Relaxed structures from a DFT study of the gas-phase oxidative addition MoCp(CO)(NO) + SiH2Cl2 → MoH(SiHCl2)Cp(CO)(NO)

They can include metastable forms and fragments. Learned potentials proposed many of the starting structures.

The reactants' complex (6 C, 2 Cl, 7 H, 1 Mo, 1 N, 2 O and 1 Si atoms, singlet), relaxed in ωB97X-D3(BJ):
20
pbc="F F F"
Mo 0.497 0.276 0.283
C -1.838 0.319 0.701
H -2.234 -0.236 1.55
C -1.336 1.652 0.738
H -1.334 2.311 1.606
C -0.838 1.963 -0.563
H -0.394 2.908 -0.873
C -1.024 0.82 -1.387
H -0.769 0.745 -2.444
C -1.647 -0.204 -0.601
H -1.929 -1.2 -0.94
C 1.588 -0.292 -1.265
O 2.222 -0.526 -2.19
N 1.944 1.241 0.701
O 2.858 1.911 0.927
Cl -0.702 -3.273 0.88
Si 1.006 -2.256 0.286
H 2.155 -2.626 1.133
H 1.23 -2.865 -1.056
Cl 0.545 -0.666 2.515
